Relaxed crystal structures

Y2PtSe5 (P-3m1), relaxed in r2SCAN+rVV10:
{"group": "P-3m1", "cell": {"a": 3.933, "c": 16.483}, "sites": [["Y", "2d", "1/3", "2/3", 0.3838], ["Pt", "1a", 0, 0, 0], ["Se", "1b", 0, 0, 0.5], ["Se", "2d", "1/3", "2/3", 0.7058], ["Se", "2d", "1/3", "2/3", 0.9275]]}

Y2PtSe5 (Pbam), relaxed in r2SCAN+rVV10:
{"group": "Pbam", "cell": {"a": 8.108, "b": 11.098, "c": 3.932}, "sites": [["Y", "4h", 0.1027, 0.3294, 0.5], ["Pt", "2a", 0, 0, 0], ["Se", "2c", 0, 0.5, 0], ["Se", "4h", 0.1804, 0.0573, 0.5], ["Se", "4g", 0.3778, 0.2941, 0]]}

Y2PtSe5 (C2/m), relaxed in r2SCAN+rVV10:
{"group": "C2/m", "cell": {"a": 13.932, "b": 3.921, "c": 10.015, "beta": 127.22}, "sites": [["Y", "4i", 0.076, 0.5, 0.3791], ["Pt", "2a", 0, 0, 0], ["Se", "2c", 0, 0, 0.5], ["Se", "4i", 0.8949, 0.5, 0.0318], ["Se", "4i", 0.1796, 0, 0.3047]]}

Y2PtSe5 (P21/m), relaxed in r2SCAN+rVV10:
{"group": "P2_1/m", "cell": {"a": 7.97, "b": 3.927, "c": 12.172, "beta": 107.1}, "sites": [["Y", "2e", 0.3054, 0.75, 0.2815], ["Y", "2e", 0.735, 0.75, 0.1207], ["Pt", "2e", 0.7999, 0.25, 0.4514], ["Se", "2e", 0.0414, 0.25, 0.1854], ["Se", "2e", 0.6558, 0.25, 0.9491], ["Se", "2e", 0.3584, 0.25, 0.4917], ["Se", "2e", 0.9343, 0.75, 0.3773], ["Se", "2e", 0.5785, 0.25, 0.2607]]}

Y2PtSe5 (P-1), relaxed in r2SCAN+rVV10:
{"group": "P-1", "cell": {"a": 7.843, "b": 3.988, "c": 12.078, "alpha": 98.9, "beta": 80.96, "gamma": 87.51}, "sites": [["Y", "2i", 0.1664, 0.1585, 0.336], ["Y", "2i", 0.6668, 0.1819, 0.3324], ["Pt", "2i", 0.1769, 0.6844, 0.0003], ["Se", "2i", 0.9659, 0.0718, 0.1399], ["Se", "2i", 0.617, 0.642, 0.153], ["Se", "2i", 0.3063, 0.5234, 0.1554], ["Se", "2i", 0.9003, 0.7035, 0.4031], ["Se", "2i", 0.3946, 0.7088, 0.4164]]}

YSe2 (P21/c), no spin, relaxed in r2SCAN+rVV10:
{"group": "P2_1/c", "cell": {"a": 8.248, "b": 4.059, "c": 8.217, "beta": 90.13}, "sites": [["Y", "4e", 0.2741, 0.2761, 0.1265], ["Se", "4e", 0.6301, 0.2569, 0.1253], ["Se", "4e", 0.0021, 0.8089, 0.12]]}

Y2PtSe5 (P-3), relaxed in r2SCAN+rVV10:
{"group": "P-3", "cell": {"a": 7.283, "c": 36.648}, "sites": [["Y", "2d", "1/3", "2/3", 0.0087], ["Y", "2d", "1/3", "2/3", 0.1638], ["Y", "2d", "1/3", "2/3", 0.2657], ["Y", "2d", "1/3", "2/3", 0.9051], ["Y", "2d", "1/3", "2/3", 0.7469], ["Y", "2c", 0, 0, 0.0772], ["Y", "2c", 0, 0, 0.1805], ["Y", "2c", 0, 0, 0.3211], ["Pt", "2c", 0, 0, 0.4254], ["Pt", "6g", 0.5, 0.0031, 0.4236], ["Se", "6g", 0.3643, 0.3334, 0.0431], ["Se", "6g", 0.3021, -0.0019, 0.129], ["Se", "6g", 0.0248, 0.6633, 0.2151], ["Se", "6g", 0.9777, 0.3482, 0.303], ["Se", "2d", "1/3", "2/3", 0.6142], ["Se", "6g", 0.1691, 0.3304, 0.3871], ["Se", "2d", "1/3", "2/3", 0.4605], ["Se", "6g", 0.3371, 0.1712, 0.4607]]}

Y2PtSe5 (P21/m), relaxed in r2SCAN+rVV10:
{"group": "P2_1/m", "cell": {"a": 12.712, "b": 3.925, "c": 33.728, "beta": 88.09}, "sites": [["Y", "2e", 0.0858, 0.25, 0.0427], ["Y", "2e", 0.4064, 0.25, 0.0424], ["Y", "2e", 0.8992, 0.75, 0.1253], ["Y", "2e", 0.5782, 0.75, 0.1252], ["Y", "2e", 0.0712, 0.25, 0.2123], ["Y", "2e", 0.3919, 0.25, 0.2113], ["Y", "2e", 0.8866, 0.75, 0.2904], ["Y", "2e", 0.5604, 0.75, 0.2906], ["Pt", "2e", 0.1402, 0.25, 0.4278], ["Pt", "2e", 0.3894, 0.75, 0.4221], ["Pt", "2e", 0.6409, 0.25, 0.4205], ["Pt", "2e", 0.8913, 0.75, 0.4261], ["Se", "2e", 0.9265, 0.75, 0.0417], ["Se", "2e", 0.2461, 0.75, 0.042], ["Se", "2e", 0.566, 0.75, 0.0416], ["Se", "2e", 0.7388, 0.25, 0.1257], ["Se", "2e", 0.0581, 0.25, 0.1269], ["Se", "2e", 0.4187, 0.25, 0.1263], ["Se", "2e", 0.9099, 0.75, 0.2095], ["Se", "2e", 0.2311, 0.75, 0.2109], ["Se", "2e", 0.5527, 0.75, 0.2087], ["Se", "2e", 0.7224, 0.25, 0.2933], ["Se", "2e", 0.0369, 0.25, 0.2964], ["Se", "2e", 0.4095, 0.25, 0.2949], ["Se", "2e", 0.306, 0.25, 0.3863], ["Se", "2e", 0.5628, 0.75, 0.3827], ["Se", "2e", 0.8199, 0.25, 0.3864], ["Se", "2e", 0.0652, 0.75, 0.3898], ["Se", "2e", 0.9644, 0.25, 0.4646], ["Se", "2e", 0.2227, 0.75, 0.4633], ["Se", "2e", 0.4692, 0.25, 0.4586], ["Se", "2e", 0.7126, 0.75, 0.4594]]}
